Relaxed structures from a DFT study of atomic Br adsorbed on Si-terminated TaSi2(10-12)

They can include metastable forms and reference structures, such as a clean host or a free molecule. Learned potentials proposed many of the starting structures, and made any amorphous part.

A slab (BrSi60Ta27), relaxed in rev-vdW-DF2 with the first 45 atoms held:
88
Lattice="14.3049 0 0 -4.6427 10.6756 0 0 0 22.5" pbc="T T F"
Si 10.787 1.638 6
Si 6.519 2.264 6.038
Si -0.298 5.197 6
Si 9.74 5.822 6.038
Si 2.923 8.755 6
Si -1.344 9.381 6.038
Si 13.721 0.529 6.488
Si 2.636 4.087 6.488
Si 5.857 7.646 6.488
Ta 8.317 0.564 6.88
Si 4.068 1.101 6.86
Ta 11.538 4.123 6.88
Si 7.289 4.66 6.86
Ta 0.454 7.681 6.88
Si 10.509 8.218 6.86
Ta 0.257 3.004 7.31
Ta 3.478 6.563 7.31
Ta 6.698 10.121 7.31
Ta 1.67 0.107 7.74
Ta 4.891 3.665 7.74
Ta 8.112 7.224 7.74
Si 9.069 3.049 7.759
Si -2.015 6.607 7.759
Si 1.205 10.166 7.759
Si 12.182 1.921 8.132
Si 1.098 5.48 8.132
Si 4.319 9.038 8.132
Si 6.761 2.045 8.581
Si 2.493 2.671 8.62
Si 9.981 5.604 8.581
Si 5.714 6.229 8.62
Si -1.103 9.162 8.581
Si 8.935 9.788 8.62
Si 9.695 0.936 9.069
Si -1.389 4.494 9.069
Si 1.831 8.053 9.069
Si 0.042 1.508 9.442
Si 3.263 5.067 9.442
Si 6.483 8.625 9.442
Ta 4.291 0.971 9.461
Ta 7.512 4.53 9.461
Ta 10.733 8.088 9.461
Ta 10.536 3.411 9.891
Ta -0.548 6.97 9.891
Ta 2.672 10.528 9.891
Ta 11.946 0.516 10.297
Si 5.048 3.441 10.321
Ta 0.865 4.075 10.301
Si 8.282 7.008 10.322
Ta 4.089 7.635 10.295
Si -2.815 10.562 10.307
Si 8.181 2.326 10.692
Si 11.407 5.88 10.694
Si 0.316 9.443 10.692
Si 2.702 2.457 11.241
Si 12.781 3.089 11.172
Si 1.688 6.649 11.176
Si 4.901 10.209 11.166
Si 5.887 6 11.284
Si 9.149 9.58 11.254
Si 5.649 1.369 11.713
Si -2.202 8.486 11.708
Si 8.87 4.891 11.755
Ta 0.292 1.409 12.02
Ta 3.489 4.968 12.018
Ta 6.71 8.565 12.004
Si 10.431 1.91 12.171
Si -0.673 5.487 12.205
Si 2.525 9.05 12.209
Ta 3.329 0.234 12.377
Ta 6.548 3.771 12.415
Ta 9.804 7.351 12.383
Ta 7.914 0.914 12.836
Ta 11.145 4.474 12.843
Ta 0.053 8.039 12.84
Si 12.218 0.273 12.943
Si 1.124 3.828 12.944
Si 4.297 7.401 12.932
Si 7.459 6.385 13.136
Si 4.109 2.672 13.241
Si -3.708 9.789 13.239
Si 12.774 2.642 13.576
Si 8.953 3.21 13.613
Si 1.659 6.192 13.58
Si -2.199 6.875 13.616
Si 4.907 9.768 13.577
Si 1.006 10.442 13.623
Br 6.583 5.079 14.926

A slab (BrSi60Ta27), relaxed in rev-vdW-DF2 with the first 45 atoms held:
88
Lattice="14.3049 0 0 -4.6427 10.6756 0 0 0 22.5" pbc="T T F"
Si 10.787 1.638 6
Si 6.519 2.264 6.038
Si -0.298 5.197 6
Si 9.74 5.822 6.038
Si 2.923 8.755 6
Si -1.344 9.381 6.038
Si 13.721 0.529 6.488
Si 2.636 4.087 6.488
Si 5.857 7.646 6.488
Ta 8.317 0.564 6.88
Si 4.068 1.101 6.86
Ta 11.538 4.123 6.88
Si 7.289 4.66 6.86
Ta 0.454 7.681 6.88
Si 10.509 8.218 6.86
Ta 0.257 3.004 7.31
Ta 3.478 6.563 7.31
Ta 6.698 10.121 7.31
Ta 1.67 0.107 7.74
Ta 4.891 3.665 7.74
Ta 8.112 7.224 7.74
Si 9.069 3.049 7.759
Si -2.015 6.607 7.759
Si 1.205 10.166 7.759
Si 12.182 1.921 8.132
Si 1.098 5.48 8.132
Si 4.319 9.038 8.132
Si 6.761 2.045 8.581
Si 2.493 2.671 8.62
Si 9.981 5.604 8.581
Si 5.714 6.229 8.62
Si -1.103 9.162 8.581
Si 8.935 9.788 8.62
Si 9.695 0.936 9.069
Si -1.389 4.494 9.069
Si 1.831 8.053 9.069
Si 0.042 1.508 9.442
Si 3.263 5.067 9.442
Si 6.483 8.625 9.442
Ta 4.291 0.971 9.461
Ta 7.512 4.53 9.461
Ta 10.733 8.088 9.461
Ta 10.536 3.411 9.891
Ta -0.548 6.97 9.891
Ta 2.672 10.528 9.891
Ta 11.947 0.515 10.299
Si 5.046 3.445 10.304
Ta 0.862 4.071 10.3
Si 8.269 7.001 10.306
Ta 4.087 7.632 10.305
Si -2.826 10.555 10.305
Si 8.174 2.332 10.706
Si 11.397 5.886 10.696
Si 0.319 9.438 10.704
Si 2.708 2.467 11.231
Si 12.778 3.073 11.166
Si 1.696 6.629 11.179
Si 4.915 10.189 11.152
Si 5.921 6.022 11.259
Si 9.143 9.577 11.256
Si 5.658 1.373 11.728
Si 8.87 4.924 11.7
Si -2.226 8.478 11.717
Ta 0.291 1.406 12.022
Ta 3.514 4.965 12.022
Ta 6.734 8.521 12.017
Si 10.388 1.92 12.193
Si -0.689 5.462 12.204
Si 2.551 9.039 12.221
Ta 3.287 0.249 12.381
Ta 6.538 3.799 12.375
Ta 9.757 7.348 12.383
Ta 11.125 4.46 12.83
Ta 0.031 7.972 12.819
Si 12.214 0.271 12.935
Ta 7.933 0.914 12.87
Si 1.143 3.8 12.944
Si 4.352 7.376 12.955
Si 4.09 2.686 13.244
Si 7.38 6.222 13.233
Si -3.72 9.781 13.242
Si 4.988 9.788 13.542
Si 0.882 10.305 13.524
Si 12.775 2.655 13.572
Si 8.861 3.356 13.617
Si 1.649 6.151 13.582
Si -2.232 6.859 13.616
Br 6.687 0.653 15.326

A slab (BrSi60Ta27), relaxed in rev-vdW-DF2 with the first 45 atoms held:
88
Lattice="14.3049 0 0 -4.6427 10.6756 0 0 0 22.5" pbc="T T F"
Si 10.787 1.638 6
Si 6.519 2.264 6.038
Si -0.298 5.197 6
Si 9.74 5.822 6.038
Si 2.923 8.755 6
Si -1.344 9.381 6.038
Si 13.721 0.529 6.488
Si 2.636 4.087 6.488
Si 5.857 7.646 6.488
Ta 8.317 0.564 6.88
Si 4.068 1.101 6.86
Ta 11.538 4.123 6.88
Si 7.289 4.66 6.86
Ta 0.454 7.681 6.88
Si 10.509 8.218 6.86
Ta 0.257 3.004 7.31
Ta 3.478 6.563 7.31
Ta 6.698 10.121 7.31
Ta 1.67 0.107 7.74
Ta 4.891 3.665 7.74
Ta 8.112 7.224 7.74
Si 9.069 3.049 7.759
Si -2.015 6.607 7.759
Si 1.205 10.166 7.759
Si 12.182 1.921 8.132
Si 1.098 5.48 8.132
Si 4.319 9.038 8.132
Si 6.761 2.045 8.581
Si 2.493 2.671 8.62
Si 9.981 5.604 8.581
Si 5.714 6.229 8.62
Si -1.103 9.162 8.581
Si 8.935 9.788 8.62
Si 9.695 0.936 9.069
Si -1.389 4.494 9.069
Si 1.831 8.053 9.069
Si 0.042 1.508 9.442
Si 3.263 5.067 9.442
Si 6.483 8.625 9.442
Ta 4.291 0.971 9.461
Ta 7.512 4.53 9.461
Ta 10.733 8.088 9.461
Ta 10.536 3.411 9.891
Ta -0.548 6.97 9.891
Ta 2.672 10.528 9.891
Ta 11.951 0.513 10.296
Si 5.045 3.441 10.315
Ta 0.865 4.075 10.301
Si 8.268 7 10.315
Ta 4.087 7.639 10.296
Si -2.814 10.56 10.315
Si 8.173 2.331 10.698
Si 11.4 5.883 10.698
Si 0.32 9.439 10.697
Si 12.777 3.084 11.173
Si 1.693 6.646 11.17
Si 4.918 10.197 11.164
Si 2.696 2.46 11.265
Si 5.914 6.02 11.272
Si 9.136 9.578 11.267
Si 5.658 1.359 11.718
Si 8.868 4.913 11.719
Si -2.215 8.475 11.713
Ta 0.283 1.411 12.028
Ta 3.507 4.973 12.024
Ta 6.723 8.529 12.023
Si 10.398 1.926 12.204
Si -0.678 5.487 12.218
Si 2.535 9.027 12.22
Ta 3.33 0.229 12.391
Ta 6.545 3.787 12.39
Ta 9.765 7.346 12.388
Ta 7.944 0.902 12.81
Ta 11.131 4.474 12.838
Ta 0.048 8.037 12.841
Si 12.169 0.284 12.934
Si 1.122 3.844 12.94
Si 4.357 7.443 12.919
Si 4.16 2.674 13.232
Si 7.388 6.221 13.24
Si -3.706 9.787 13.236
Si 12.777 2.665 13.579
Si 8.872 3.295 13.625
Si 1.73 6.252 13.578
Si -2.219 6.874 13.623
Si 1.02 10.431 13.622
Si 5.035 9.844 13.743
Br 5.475 9.383 15.951
